Relaxed surfaces of BaCaH4 (P21/m)

Miller indices refer to the conventional cell with roughly a = 6.4 Å, b = 3.9 Å, c = 7.3 Å, beta = 90.5°. A slab's termination, or an adsorbate's site, needn't be the most stable one. Unless it was free, the lattice is the bulk crystal's, which may come from another functional.

A (100) slab (4 Ba, 4 Ca and 16 H atoms), relaxed in r2SCAN:
24
Lattice="3.9286 0 0 0 7.2954 0 0 0 28.0831" pbc="T T F"
H 2.946 5.007 8.181
H 2.946 1.148 8.584
Ba 0.982 6.614 8.992
Ca 2.946 3.207 9.571
H 0.982 4.201 10.056
H 0.982 1.584 10.687
H 2.946 5.964 10.906
H 2.946 3.367 11.808
Ca 0.982 4.419 12.371
Ba 2.946 0.878 12.462
H 0.982 6.57 13.018
H 0.982 2.474 13.859
H 2.946 4.822 14.224
H 2.946 0.726 15.065
Ba 0.982 6.417 15.621
Ca 2.946 2.877 15.712
H 0.982 3.928 16.275
H 0.982 1.332 17.177
H 2.946 5.711 17.396
H 2.946 3.095 18.027
Ca 0.982 4.088 18.512
Ba 2.946 0.681 19.091
H 0.982 6.148 19.499
H 0.982 2.288 19.902
